Relaxed structures from a DFT study of Ru at the Σ5 (210)[001] symmetric tilt grain boundary in bcc Mo

They can include metastable forms and reference structures, such as a clean host or a free molecule. Learned potentials proposed many of the starting structures, and made any amorphous part.

A periodic cell (145 Mo and 1 Ru atoms), relaxed in r2SCAN with the first 21 atoms held:
146
Lattice="12.6031 0 0 0 7.0453 0 0 0 26.1918" pbc="T T T"
Mo 9.452 1.679 0
Mo 4.401 1.765 0.131
Mo 6.965 1.769 0.29
Mo 2.405 4.184 1.033
Mo 5.536 4.225 1.046
Mo 8.645 4.182 1.039
Mo 11.814 4.15 1.012
Mo 0.781 6.439 1.406
Mo 10.29 6.401 1.434
Mo 7.126 6.347 1.508
Mo 3.927 6.376 1.476
Mo 11.779 6.347 24.684
Mo 2.375 6.376 24.716
Mo 5.52 6.439 24.786
Mo 8.614 6.401 24.758
Mo 0.765 4.225 25.146
Mo 3.897 4.184 25.158
Mo 7.091 4.15 25.18
Mo 10.26 4.182 25.152
Mo 11.94 1.769 25.902
Mo 1.901 1.765 26.061
Mo 11.821 1.417 2.28
Mo 2.429 1.406 2.37
Mo 5.532 1.384 2.482
Mo 8.663 1.391 2.453
Mo 0.813 3.521 3.031
Mo 10.243 3.521 3.044
Mo 3.976 3.531 3.073
Mo 7.095 3.523 3.092
Mo 8.683 5.648 3.723
Mo 2.38 5.66 3.701
Mo 5.53 5.653 3.744
Mo 11.837 5.659 3.666
Mo 0.801 0.686 4.409
Mo 10.268 0.682 4.427
Mo 3.948 0.691 4.453
Mo 7.105 0.689 4.469
Mo 2.375 2.824 5.143
Mo 11.831 2.823 5.122
Mo 5.526 2.831 5.197
Mo 8.681 2.823 5.171
Mo 0.803 4.924 5.822
Mo 10.257 4.924 5.83
Mo 3.951 4.934 5.853
Mo 7.103 4.935 5.865
Mo 2.382 7.037 6.535
Mo 11.832 7.029 6.521
Mo 5.524 7.037 6.588
Mo 8.675 7.034 6.553
Mo 0.798 2.089 7.247
Mo 3.947 2.101 7.275
Mo 7.099 2.101 7.284
Mo 10.256 2.087 7.256
Mo 2.373 4.202 7.937
Mo 11.829 4.191 7.921
Mo 5.527 4.207 7.992
Mo 8.682 4.202 7.951
Mo 0.814 6.341 8.636
Mo 10.234 6.341 8.644
Mo 3.951 6.344 8.685
Mo 7.097 6.345 8.692
Mo 11.825 1.33 9.396
Mo 2.378 1.36 9.38
Mo 5.523 1.362 9.437
Mo 8.668 1.36 9.389
Mo 0.781 3.473 10.017
Mo 10.263 3.473 10.024
Mo 3.93 3.514 10.052
Mo 7.111 3.516 10.059
Ru 11.826 5.599 10.552
Mo 2.304 5.632 10.667
Mo 8.749 5.631 10.681
Mo 5.524 5.615 10.834
Mo 3.968 0.626 11.665
Mo 7.075 0.622 11.673
Mo 0.817 0.699 11.692
Mo 10.232 0.691 11.701
Mo 2.329 2.867 12.044
Mo 8.707 2.858 12.049
Mo 11.822 2.856 12.045
Mo 5.516 2.895 12.077
Mo 0.523 5.332 12.864
Mo 10.546 5.321 12.89
Mo 2.995 5.338 13.147
Mo 8.071 5.319 13.162
Mo 5.527 5.279 13.395
Mo 7.066 2.847 14.133
Mo 0.811 2.943 14.105
Mo 3.958 2.856 14.13
Mo 10.209 2.929 14.112
Mo 11.812 0.634 14.48
Mo 2.314 0.677 14.518
Mo 8.699 0.677 14.529
Mo 5.505 0.709 14.604
Mo 0.818 5.657 15.405
Mo 10.188 5.655 15.422
Mo 3.945 5.673 15.558
Mo 7.071 5.671 15.562
Mo 2.377 3.534 16.14
Mo 8.631 3.529 16.15
Mo 11.805 3.545 16.119
Mo 5.506 3.53 16.182
Mo 0.775 1.405 16.757
Mo 3.928 1.406 16.82
Mo 7.08 1.403 16.828
Mo 10.228 1.401 16.77
Mo 2.344 6.371 17.519
Mo 8.661 6.366 17.53
Mo 11.804 6.372 17.491
Mo 5.505 6.362 17.56
Mo 0.778 4.232 18.21
Mo 10.228 4.231 18.22
Mo 3.93 4.228 18.272
Mo 7.08 4.224 18.284
Mo 2.35 2.123 18.919
Mo 8.652 2.119 18.931
Mo 11.8 2.126 18.9
Mo 5.503 2.116 18.956
Mo 0.772 0.015 19.603
Mo 10.225 0.013 19.616
Mo 3.926 0.013 19.659
Mo 7.08 0.012 19.677
Mo 2.35 4.954 20.344
Mo 11.801 4.953 20.323
Mo 5.504 4.945 20.378
Mo 8.654 4.947 20.358
Mo 0.771 2.845 20.994
Mo 10.223 2.843 21.012
Mo 3.923 2.842 21.054
Mo 7.075 2.84 21.078
Mo 2.353 0.704 21.743
Mo 11.799 0.704 21.72
Mo 5.502 0.701 21.786
Mo 8.641 0.701 21.762
Mo 0.773 5.662 22.446
Mo 3.925 5.669 22.494
Mo 7.074 5.675 22.526
Mo 10.223 5.664 22.463
Mo 2.329 3.54 23.121
Mo 8.665 3.535 23.142
Mo 11.813 3.535 23.098
Mo 5.492 3.531 23.161
Mo 0.767 1.391 23.708
Mo 10.241 1.401 23.736
Mo 3.872 1.411 23.82
Mo 7.084 1.426 23.915

A periodic cell (145 Mo and 1 Ru atoms), relaxed in r2SCAN with the first 21 atoms held:
146
Lattice="12.6031 0 0 0 7.0453 0 0 0 26.1918" pbc="T T T"
Mo 9.452 1.679 0
Mo 4.401 1.765 0.131
Mo 6.965 1.769 0.29
Mo 2.405 4.184 1.033
Mo 5.536 4.225 1.046
Mo 8.645 4.182 1.039
Mo 11.814 4.15 1.012
Mo 0.781 6.439 1.406
Mo 10.29 6.401 1.434
Mo 7.126 6.347 1.508
Mo 3.927 6.376 1.476
Mo 11.779 6.347 24.684
Mo 2.375 6.376 24.716
Mo 5.52 6.439 24.786
Mo 8.614 6.401 24.758
Mo 0.765 4.225 25.146
Mo 3.897 4.184 25.158
Mo 7.091 4.15 25.18
Mo 10.26 4.182 25.152
Mo 11.94 1.769 25.902
Mo 1.901 1.765 26.061
Mo 11.821 1.42 2.278
Mo 2.429 1.409 2.369
Mo 5.533 1.389 2.487
Mo 8.663 1.394 2.455
Mo 0.814 3.527 3.03
Mo 10.243 3.528 3.044
Mo 3.978 3.537 3.071
Mo 7.096 3.531 3.094
Mo 2.382 5.665 3.701
Mo 5.533 5.657 3.748
Mo 8.684 5.656 3.728
Mo 11.837 5.667 3.665
Mo 0.803 0.694 4.404
Mo 10.266 0.693 4.427
Mo 3.951 0.699 4.452
Mo 7.107 0.697 4.47
Mo 2.378 2.834 5.139
Mo 11.831 2.831 5.113
Mo 5.531 2.838 5.201
Mo 8.68 2.833 5.177
Mo 0.805 4.937 5.816
Mo 3.955 4.944 5.849
Mo 10.257 4.936 5.827
Mo 7.107 4.948 5.871
Mo 2.38 0.004 6.538
Mo 11.832 0.002 6.513
Mo 5.53 0.005 6.595
Mo 8.682 0.003 6.574
Mo 0.803 2.106 7.232
Mo 10.258 2.108 7.25
Mo 3.95 2.114 7.269
Mo 7.104 2.114 7.289
Mo 2.38 4.213 7.929
Mo 11.833 4.212 7.904
Mo 5.529 4.213 7.986
Mo 8.685 4.21 7.958
Mo 0.803 6.352 8.633
Mo 3.962 6.357 8.677
Mo 7.103 6.363 8.706
Mo 10.252 6.355 8.654
Mo 2.383 1.389 9.383
Mo 8.665 1.382 9.434
Mo 11.826 1.39 9.364
Mo 5.535 1.379 9.459
Mo 0.787 3.516 10.009
Mo 10.272 3.512 10.029
Mo 3.936 3.52 10.053
Mo 7.109 3.533 10.06
Mo 2.364 5.654 10.647
Mo 11.828 5.665 10.619
Mo 8.725 5.641 10.702
Mo 5.532 5.625 10.798
Mo 0.82 0.697 11.59
Mo 10.155 0.672 11.634
Mo 4.055 0.643 11.666
Ru 7.074 0.529 11.988
Mo 11.826 2.828 12.048
Mo 2.348 2.866 12.053
Mo 5.511 2.93 12.071
Mo 8.691 2.896 12.055
Mo 0.659 5.27 12.813
Mo 10.69 5.291 12.955
Mo 3.152 5.366 13.088
Mo 8.19 5.322 13.213
Mo 5.647 5.295 13.378
Mo 7.071 2.838 14.125
Mo 0.793 2.887 14.103
Mo 3.97 2.866 14.121
Mo 10.192 2.863 14.12
Mo 11.817 0.612 14.509
Mo 2.321 0.651 14.538
Mo 5.501 0.699 14.569
Mo 8.668 0.677 14.553
Mo 0.789 5.629 15.371
Mo 10.175 5.64 15.458
Mo 3.947 5.656 15.539
Mo 7.077 5.657 15.574
Mo 2.365 3.523 16.132
Mo 11.791 3.523 16.117
Mo 5.509 3.515 16.175
Mo 8.629 3.51 16.158
Mo 0.769 1.381 16.754
Mo 3.916 1.395 16.816
Mo 7.074 1.393 16.829
Mo 10.229 1.385 16.794
Mo 2.34 6.358 17.515
Mo 8.656 6.353 17.541
Mo 11.801 6.355 17.495
Mo 5.497 6.353 17.557
Mo 0.773 4.216 18.202
Mo 10.225 4.217 18.228
Mo 3.924 4.218 18.262
Mo 7.074 4.21 18.288
Mo 2.347 2.115 18.915
Mo 8.647 2.106 18.939
Mo 11.797 2.113 18.903
Mo 5.496 2.106 18.953
Mo 0.771 0.003 19.601
Mo 10.221 0.001 19.627
Mo 3.921 0.004 19.655
Mo 7.073 0.001 19.678
Mo 2.347 4.945 20.342
Mo 11.799 4.944 20.325
Mo 5.498 4.936 20.376
Mo 8.649 4.937 20.363
Mo 0.769 2.838 20.994
Mo 3.919 2.834 21.049
Mo 10.22 2.835 21.017
Mo 7.069 2.832 21.079
Mo 2.351 0.699 21.741
Mo 11.798 0.697 21.722
Mo 5.498 0.695 21.785
Mo 8.638 0.693 21.766
Mo 0.772 5.658 22.445
Mo 3.922 5.665 22.491
Mo 7.07 5.669 22.527
Mo 10.222 5.658 22.466
Mo 2.327 3.537 23.12
Mo 8.664 3.529 23.146
Mo 11.813 3.53 23.099
Mo 5.49 3.527 23.161
Mo 0.767 1.387 23.709
Mo 10.241 1.397 23.738
Mo 3.87 1.409 23.82
Mo 7.081 1.422 23.916

A slab (146 Mo and 1 Ru atoms), relaxed in r2SCAN with the first 21 atoms held:
147
Lattice="12.6031 0 0 0 7.0453 0 0 0 38.36" pbc="T T F"
Mo 2.376 6.385 17.696
Mo 5.518 6.445 17.735
Mo 8.611 6.407 17.716
Mo 11.773 6.369 17.674
Mo 0.765 4.234 18.107
Mo 3.894 4.19 18.112
Mo 7.087 4.167 18.13
Mo 10.257 4.192 18.113
Mo 11.947 1.785 18.876
Mo 1.913 1.766 19.008
Mo 9.458 1.677 19.153
Mo 4.397 1.759 19.28
Mo 6.964 1.787 19.431
Mo 2.398 4.194 20.187
Mo 5.528 4.236 20.19
Mo 8.638 4.195 20.188
Mo 11.805 4.174 20.171
Mo 0.776 6.447 20.563
Mo 3.915 6.391 20.597
Mo 7.118 6.372 20.633
Mo 10.282 6.41 20.575
Mo 5.481 4.863 6.501
Mo 8.651 4.861 6.497
Mo 0.768 2.693 7.139
Mo 3.972 2.865 7.113
Mo 7.067 2.87 7.06
Mo 10.162 2.868 7.109
Mo 2.329 0.792 7.703
Mo 5.486 0.787 7.721
Mo 8.65 0.786 7.717
Mo 11.809 0.794 7.7
Mo 7.067 5.639 8.32
Mo 3.933 5.657 8.335
Mo 10.203 5.659 8.33
Mo 0.767 5.75 8.42
Mo 2.341 3.553 9.048
Mo 11.796 3.554 9.044
Mo 5.494 3.531 9.12
Mo 8.642 3.53 9.116
Mo 0.767 1.428 9.794
Mo 3.904 1.417 9.778
Mo 7.067 1.398 9.782
Mo 10.232 1.417 9.771
Mo 2.331 6.35 10.46
Mo 8.656 6.35 10.497
Mo 5.479 6.35 10.503
Mo 11.806 6.35 10.455
Mo 0.767 4.24 11.177
Mo 3.912 4.248 11.189
Mo 10.224 4.249 11.18
Mo 7.067 4.25 11.216
Mo 2.347 2.129 11.891
Mo 5.497 2.129 11.915
Mo 8.637 2.128 11.91
Mo 11.792 2.128 11.886
Mo 0.77 0.018 12.575
Mo 3.926 0.021 12.604
Mo 7.066 0.027 12.629
Mo 10.208 0.02 12.59
Mo 2.347 4.964 13.306
Mo 5.496 4.954 13.329
Mo 8.637 4.955 13.322
Mo 11.793 4.964 13.296
Mo 0.768 2.857 13.96
Mo 3.921 2.855 13.999
Mo 7.067 2.85 14.027
Mo 10.214 2.857 13.978
Mo 2.351 0.713 14.714
Mo 5.496 0.711 14.736
Mo 8.633 0.708 14.724
Mo 11.792 0.712 14.699
Mo 0.769 5.675 15.411
Mo 3.923 5.681 15.442
Mo 10.214 5.675 15.427
Mo 7.065 5.685 15.47
Mo 5.486 3.544 16.112
Mo 8.659 3.546 16.103
Mo 2.324 3.555 16.085
Mo 11.808 3.55 16.071
Mo 0.764 1.406 16.666
Mo 10.239 1.411 16.7
Mo 3.874 1.421 16.77
Mo 7.082 1.432 16.865
Mo 11.808 1.437 21.442
Mo 2.417 1.424 21.524
Mo 5.528 1.411 21.633
Mo 8.658 1.415 21.601
Mo 0.803 3.544 22.183
Mo 3.968 3.558 22.216
Mo 7.088 3.55 22.227
Mo 10.234 3.555 22.197
Mo 11.829 5.689 22.829
Mo 2.368 5.684 22.86
Mo 5.522 5.679 22.883
Mo 8.679 5.682 22.872
Mo 0.797 0.713 23.566
Mo 3.939 0.713 23.584
Mo 7.101 0.717 23.606
Mo 10.263 0.713 23.57
Mo 2.371 2.857 24.3
Mo 5.521 2.865 24.341
Mo 8.679 2.861 24.317
Mo 11.83 2.857 24.277
Mo 0.796 4.951 24.962
Mo 3.941 4.966 24.996
Mo 7.098 4.964 24.993
Mo 10.257 4.961 24.982
Mo 2.364 0.033 25.702
Mo 5.52 0.023 25.715
Mo 8.681 0.029 25.71
Mo 11.833 0.027 25.669
Mo 0.797 2.143 26.389
Mo 3.943 2.129 26.402
Mo 7.1 2.137 26.419
Mo 10.261 2.126 26.395
Mo 2.372 4.251 27.103
Mo 5.528 4.258 27.127
Mo 8.673 4.251 27.111
Mo 11.828 4.259 27.09
Mo 7.104 6.349 27.821
Mo 0.795 6.359 27.775
Mo 3.962 6.36 27.834
Mo 10.238 6.357 27.817
Mo 5.545 1.426 28.521
Mo 8.665 1.431 28.529
Mo 11.811 1.419 28.508
Mo 2.377 1.418 28.56
Mo 0.792 3.537 29.207
Mo 3.962 3.521 29.218
Mo 10.242 3.532 29.181
Mo 7.108 3.573 29.247
Mo 2.375 5.628 29.921
Mo 8.673 5.693 29.945
Mo 5.528 5.693 29.952
Mo 11.817 5.656 29.951
Mo 0.777 0.738 30.63
Mo 7.091 0.797 30.554
Mo 10.251 0.838 30.59
Mo 3.976 0.785 30.679
Mo 5.485 2.849 31.217
Mo 8.739 2.878 31.202
Mo 11.848 2.877 31.272
Mo 2.351 2.916 31.351
Mo 3.899 4.897 31.837
Mo 10.292 4.888 31.79
Mo 0.809 4.865 31.895
Ru 2.348 7.016 32.352

A slab (146 Mo and 1 Ru atoms), relaxed in r2SCAN with the first 21 atoms held:
147
Lattice="12.6031 0 0 0 7.0453 0 0 0 38.36" pbc="T T F"
Mo 2.376 6.385 17.696
Mo 5.518 6.445 17.735
Mo 8.611 6.407 17.716
Mo 11.773 6.369 17.674
Mo 0.765 4.234 18.107
Mo 3.894 4.19 18.112
Mo 7.087 4.167 18.13
Mo 10.257 4.192 18.113
Mo 11.947 1.785 18.876
Mo 1.913 1.766 19.008
Mo 9.458 1.677 19.153
Mo 4.397 1.759 19.28
Mo 6.964 1.787 19.431
Mo 2.398 4.194 20.187
Mo 5.528 4.236 20.19
Mo 8.638 4.195 20.188
Mo 11.805 4.174 20.171
Mo 0.776 6.447 20.563
Mo 3.915 6.391 20.597
Mo 7.118 6.372 20.633
Mo 10.282 6.41 20.575
Mo 5.465 4.791 6.462
Mo 8.609 4.867 6.495
Ru 2.371 4.839 6.617
Mo 3.973 2.841 7.049
Mo 7.043 2.878 7.035
Mo 0.794 2.827 7.115
Mo 10.162 2.877 7.113
Mo 2.319 0.782 7.673
Mo 5.497 0.762 7.725
Mo 8.653 0.796 7.705
Mo 11.782 0.753 7.718
Mo 7.074 5.645 8.324
Mo 0.72 5.727 8.328
Mo 3.952 5.688 8.343
Mo 10.217 5.69 8.342
Mo 11.797 3.565 9.049
Mo 2.342 3.524 9.088
Mo 5.491 3.528 9.121
Mo 8.643 3.524 9.111
Mo 0.759 1.425 9.764
Mo 3.908 1.414 9.766
Mo 7.074 1.405 9.78
Mo 10.227 1.42 9.772
Mo 5.496 6.345 10.526
Mo 8.651 6.347 10.487
Mo 11.79 6.346 10.473
Mo 2.33 6.353 10.456
Mo 0.765 4.254 11.161
Mo 3.914 4.255 11.195
Mo 7.067 4.252 11.212
Mo 10.223 4.253 11.183
Mo 2.347 2.127 11.891
Mo 5.495 2.131 11.916
Mo 8.637 2.121 11.912
Mo 11.792 2.131 11.884
Mo 0.771 0.023 12.573
Mo 3.928 0.027 12.602
Mo 7.064 0.028 12.625
Mo 10.213 0.024 12.587
Mo 5.496 4.947 13.34
Mo 2.348 4.963 13.303
Mo 8.637 4.955 13.323
Mo 11.793 4.961 13.306
Mo 0.769 2.861 13.955
Mo 3.921 2.854 13.999
Mo 7.066 2.852 14.024
Mo 10.216 2.857 13.975
Mo 2.351 0.712 14.713
Mo 5.496 0.709 14.737
Mo 8.632 0.707 14.731
Mo 11.793 0.712 14.697
Mo 0.77 5.675 15.409
Mo 3.922 5.68 15.438
Mo 10.215 5.676 15.423
Mo 7.065 5.684 15.467
Mo 5.487 3.541 16.119
Mo 8.66 3.546 16.107
Mo 11.808 3.547 16.074
Mo 2.324 3.554 16.085
Mo 0.764 1.407 16.664
Mo 10.24 1.411 16.699
Mo 3.874 1.419 16.769
Mo 7.085 1.433 16.861
Mo 11.806 1.436 21.444
Mo 2.417 1.423 21.524
Mo 5.529 1.41 21.633
Mo 8.655 1.415 21.605
Mo 0.802 3.543 22.18
Mo 3.968 3.557 22.212
Mo 7.088 3.55 22.226
Mo 10.234 3.552 22.195
Mo 11.829 5.688 22.835
Mo 2.368 5.683 22.859
Mo 5.521 5.678 22.887
Mo 8.68 5.679 22.877
Mo 0.795 0.712 23.564
Mo 3.939 0.713 23.581
Mo 7.102 0.715 23.604
Mo 10.263 0.71 23.569
Mo 2.369 2.856 24.297
Mo 5.522 2.864 24.341
Mo 8.679 2.86 24.326
Mo 11.828 2.855 24.279
Mo 0.795 4.948 24.959
Mo 3.942 4.965 24.992
Mo 7.101 4.963 24.993
Mo 10.257 4.959 24.981
Mo 2.364 0.03 25.695
Mo 5.521 0.027 25.722
Mo 8.682 0.026 25.715
Mo 11.832 0.03 25.681
Mo 0.796 2.135 26.387
Mo 3.941 2.125 26.401
Mo 7.101 2.133 26.417
Mo 10.257 2.124 26.395
Mo 2.371 4.255 27.1
Mo 5.529 4.255 27.125
Mo 8.672 4.254 27.118
Mo 11.826 4.254 27.092
Mo 0.796 6.348 27.771
Mo 7.1 6.347 27.824
Mo 3.957 6.353 27.829
Mo 10.241 6.351 27.821
Mo 2.375 1.409 28.536
Mo 5.535 1.427 28.535
Mo 8.666 1.426 28.53
Mo 11.822 1.409 28.531
Mo 0.798 3.534 29.182
Mo 3.95 3.528 29.197
Mo 10.248 3.528 29.192
Mo 7.1 3.57 29.246
Mo 2.378 5.657 29.972
Mo 5.527 5.7 29.957
Mo 8.673 5.699 29.953
Mo 11.82 5.656 29.968
Mo 0.797 0.772 30.572
Mo 3.967 0.806 30.61
Mo 7.099 0.768 30.575
Mo 10.231 0.805 30.604
Mo 5.473 2.875 31.192
Mo 8.726 2.874 31.19
Mo 2.351 2.886 31.272
Mo 11.846 2.883 31.269
Mo 3.909 4.893 31.801
Mo 10.29 4.895 31.797
Mo 0.795 4.778 31.854

A slab (145 Mo and 1 Ru atoms), relaxed in r2SCAN with the first 21 atoms held:
146
Lattice="12.6031 0 0 0 7.0453 0 0 0 38.36" pbc="T T F"
Mo 2.376 6.385 17.696
Mo 5.518 6.445 17.735
Mo 8.611 6.407 17.716
Mo 11.773 6.369 17.674
Mo 0.765 4.234 18.107
Mo 3.894 4.19 18.112
Mo 7.087 4.167 18.13
Mo 10.257 4.192 18.113
Mo 11.947 1.785 18.876
Mo 1.913 1.766 19.008
Mo 9.458 1.677 19.153
Mo 4.397 1.759 19.28
Mo 6.964 1.787 19.431
Mo 2.398 4.194 20.187
Mo 5.528 4.236 20.19
Mo 8.638 4.195 20.188
Mo 11.805 4.174 20.171
Mo 0.776 6.447 20.563
Mo 3.915 6.391 20.597
Mo 7.118 6.372 20.633
Mo 10.282 6.41 20.575
Mo 8.63 4.855 6.508
Ru 5.473 4.84 6.624
Mo 0.758 2.708 7.148
Mo 3.948 2.812 7.116
Mo 7.096 2.829 7.076
Mo 10.165 2.873 7.112
Mo 2.326 0.791 7.703
Mo 5.475 0.773 7.707
Mo 8.656 0.798 7.704
Mo 11.809 0.786 7.713
Mo 3.884 5.696 8.336
Mo 7.111 5.667 8.335
Mo 10.207 5.652 8.323
Mo 0.764 5.756 8.418
Mo 2.345 3.552 9.045
Mo 11.799 3.558 9.045
Mo 5.493 3.537 9.1
Mo 8.64 3.53 9.121
Mo 0.769 1.428 9.801
Mo 3.909 1.421 9.78
Mo 7.062 1.407 9.781
Mo 10.234 1.417 9.779
Mo 2.331 6.354 10.462
Mo 5.478 6.351 10.486
Mo 8.657 6.35 10.491
Mo 11.804 6.351 10.465
Mo 0.769 4.245 11.179
Mo 3.915 4.25 11.18
Mo 7.062 4.253 11.212
Mo 10.223 4.251 11.184
Mo 2.347 2.131 11.895
Mo 5.496 2.135 11.906
Mo 8.638 2.128 11.912
Mo 11.791 2.13 11.891
Mo 0.772 0.019 12.579
Mo 3.929 0.022 12.601
Mo 7.066 0.028 12.625
Mo 10.21 0.021 12.594
Mo 2.348 4.966 13.306
Mo 5.496 4.957 13.326
Mo 8.637 4.957 13.322
Mo 11.792 4.964 13.3
Mo 0.769 2.858 13.961
Mo 3.922 2.856 13.997
Mo 7.067 2.852 14.025
Mo 10.214 2.858 13.98
Mo 2.352 0.714 14.715
Mo 5.496 0.713 14.733
Mo 8.632 0.709 14.726
Mo 11.791 0.712 14.699
Mo 0.77 5.675 15.412
Mo 3.924 5.682 15.439
Mo 10.213 5.675 15.428
Mo 7.065 5.686 15.469
Mo 5.486 3.546 16.111
Mo 8.658 3.547 16.102
Mo 11.808 3.549 16.072
Mo 2.325 3.555 16.086
Mo 0.764 1.406 16.668
Mo 10.239 1.411 16.701
Mo 3.875 1.421 16.769
Mo 7.081 1.433 16.864
Mo 11.807 1.435 21.444
Mo 2.418 1.423 21.524
Mo 5.529 1.409 21.633
Mo 8.655 1.415 21.605
Mo 0.802 3.542 22.18
Mo 7.088 3.549 22.226
Mo 3.968 3.557 22.212
Mo 10.234 3.552 22.195
Mo 11.829 5.687 22.835
Mo 2.368 5.682 22.859
Mo 5.521 5.677 22.887
Mo 8.68 5.678 22.877
Mo 0.795 0.711 23.564
Mo 3.939 0.712 23.582
Mo 7.102 0.714 23.604
Mo 10.263 0.71 23.569
Mo 2.369 2.856 24.297
Mo 5.522 2.863 24.341
Mo 8.679 2.859 24.326
Mo 11.828 2.854 24.279
Mo 0.795 4.948 24.959
Mo 3.942 4.964 24.992
Mo 7.101 4.962 24.993
Mo 10.257 4.959 24.981
Mo 2.364 0.029 25.695
Mo 5.521 0.026 25.722
Mo 8.683 0.025 25.714
Mo 11.832 0.029 25.681
Mo 0.796 2.135 26.387
Mo 3.942 2.124 26.401
Mo 7.101 2.132 26.417
Mo 10.257 2.123 26.395
Mo 2.371 4.255 27.1
Mo 5.529 4.255 27.125
Mo 8.672 4.253 27.118
Mo 11.826 4.253 27.092
Mo 0.796 6.348 27.771
Mo 7.101 6.346 27.824
Mo 3.958 6.352 27.829
Mo 10.241 6.351 27.822
Mo 2.376 1.409 28.536
Mo 5.535 1.426 28.535
Mo 8.666 1.425 28.53
Mo 11.822 1.408 28.531
Mo 0.798 3.533 29.182
Mo 3.951 3.527 29.197
Mo 10.248 3.527 29.192
Mo 7.1 3.569 29.246
Mo 2.378 5.656 29.972
Mo 5.527 5.699 29.957
Mo 8.673 5.698 29.953
Mo 11.82 5.655 29.968
Mo 0.798 0.771 30.572
Mo 3.967 0.805 30.61
Mo 7.1 0.767 30.575
Mo 10.231 0.804 30.604
Mo 5.474 2.874 31.192
Mo 8.726 2.873 31.19
Mo 2.351 2.885 31.272
Mo 11.846 2.882 31.269
Mo 3.909 4.893 31.801
Mo 10.29 4.894 31.797
Mo 0.795 4.777 31.854

A slab (145 Mo and 1 Ru atoms), relaxed in r2SCAN with the first 21 atoms held:
146
Lattice="12.6031 0 0 0 7.0453 0 0 0 38.36" pbc="T T F"
Mo 2.376 6.385 17.696
Mo 5.518 6.445 17.735
Mo 8.611 6.407 17.716
Mo 11.773 6.369 17.674
Mo 0.765 4.234 18.107
Mo 3.894 4.19 18.112
Mo 7.087 4.167 18.13
Mo 10.257 4.192 18.113
Mo 11.947 1.785 18.876
Mo 1.913 1.766 19.008
Mo 9.458 1.677 19.153
Mo 4.397 1.759 19.28
Mo 6.964 1.787 19.431
Mo 2.398 4.194 20.187
Mo 5.528 4.236 20.19
Mo 8.638 4.195 20.188
Mo 11.805 4.174 20.171
Mo 0.776 6.447 20.563
Mo 3.915 6.391 20.597
Mo 7.118 6.372 20.633
Mo 10.282 6.41 20.575
Mo 5.482 4.857 6.501
Mo 8.651 4.855 6.497
Mo 0.769 2.687 7.139
Mo 3.973 2.86 7.113
Mo 7.068 2.864 7.06
Mo 10.163 2.861 7.109
Mo 2.329 0.786 7.703
Mo 5.487 0.78 7.721
Mo 8.651 0.78 7.717
Mo 11.81 0.787 7.7
Mo 7.068 5.632 8.32
Mo 3.934 5.651 8.335
Mo 10.204 5.653 8.33
Mo 0.768 5.744 8.42
Mo 2.342 3.547 9.048
Mo 11.797 3.548 9.044
Mo 5.494 3.525 9.12
Mo 8.643 3.524 9.116
Mo 0.768 1.422 9.794
Mo 3.905 1.411 9.778
Mo 7.068 1.392 9.782
Mo 10.233 1.411 9.771
Mo 2.332 6.344 10.46
Mo 5.48 6.344 10.503
Mo 8.656 6.344 10.497
Mo 11.807 6.344 10.455
Mo 0.768 4.235 11.176
Mo 3.912 4.243 11.189
Mo 7.068 4.245 11.216
Mo 10.225 4.244 11.18
Mo 2.347 2.124 11.891
Mo 5.498 2.124 11.915
Mo 8.637 2.123 11.91
Mo 11.792 2.123 11.886
Mo 0.771 0.013 12.575
Mo 3.927 0.017 12.603
Mo 7.066 0.022 12.628
Mo 10.209 0.016 12.59
Mo 5.497 4.95 13.329
Mo 2.347 4.96 13.306
Mo 8.638 4.951 13.322
Mo 11.793 4.96 13.296
Mo 7.067 2.846 14.027
Mo 0.768 2.853 13.96
Mo 3.921 2.851 13.999
Mo 10.214 2.853 13.978
Mo 2.351 0.71 14.714
Mo 5.496 0.708 14.736
Mo 8.633 0.705 14.725
Mo 11.792 0.709 14.699
Mo 0.769 5.673 15.411
Mo 3.924 5.679 15.441
Mo 10.214 5.672 15.427
Mo 7.066 5.683 15.47
Mo 5.486 3.543 16.111
Mo 8.66 3.544 16.103
Mo 11.808 3.549 16.072
Mo 2.324 3.553 16.086
Mo 0.764 1.405 16.667
Mo 10.239 1.41 16.701
Mo 3.874 1.419 16.77
Mo 7.082 1.43 16.866
Mo 11.81 1.436 21.447
Mo 2.419 1.424 21.526
Mo 5.53 1.412 21.635
Mo 8.657 1.417 21.607
Mo 0.805 3.545 22.181
Mo 3.97 3.559 22.212
Mo 7.091 3.554 22.228
Mo 10.236 3.555 22.195
Mo 11.832 5.689 22.838
Mo 2.373 5.684 22.861
Mo 5.526 5.681 22.89
Mo 8.683 5.682 22.878
Mo 0.799 0.714 23.562
Mo 3.944 0.716 23.581
Mo 7.106 0.719 23.605
Mo 10.267 0.714 23.567
Mo 2.375 2.86 24.298
Mo 5.528 2.87 24.343
Mo 8.684 2.866 24.329
Mo 11.833 2.858 24.28
Mo 0.801 4.953 24.96
Mo 3.947 4.969 24.991
Mo 7.107 4.97 24.998
Mo 10.264 4.965 24.98
Mo 2.372 0.035 25.695
Mo 5.529 0.034 25.725
Mo 8.687 0.033 25.717
Mo 11.837 0.035 25.681
Mo 0.804 2.139 26.383
Mo 3.944 2.132 26.395
Mo 7.108 2.137 26.422
Mo 10.269 2.131 26.388
Mo 2.38 4.262 27.1
Mo 5.539 4.265 27.134
Mo 8.679 4.263 27.127
Mo 11.834 4.26 27.092
Mo 0.804 6.354 27.775
Mo 3.972 6.354 27.834
Mo 7.109 6.354 27.828
Mo 10.244 6.353 27.827
Mo 2.385 1.417 28.537
Mo 5.528 1.434 28.523
Mo 8.691 1.434 28.517
Mo 11.83 1.415 28.532
Mo 0.807 3.537 29.181
Mo 3.956 3.533 29.196
Mo 10.261 3.532 29.19
Mo 7.109 3.575 29.252
Mo 2.396 5.664 29.977
Mo 5.537 5.696 30
Mo 8.683 5.694 29.996
Mo 11.822 5.663 29.973
Ru 7.111 0.722 30.456
Mo 0.807 0.775 30.567
Mo 3.992 0.809 30.586
Mo 10.226 0.808 30.581
Mo 5.471 2.895 31.178
Mo 8.749 2.894 31.177
Mo 2.363 2.891 31.263
Mo 11.855 2.888 31.26
Mo 0.805 4.796 31.849
Mo 3.954 4.884 31.811
Mo 10.265 4.884 31.806
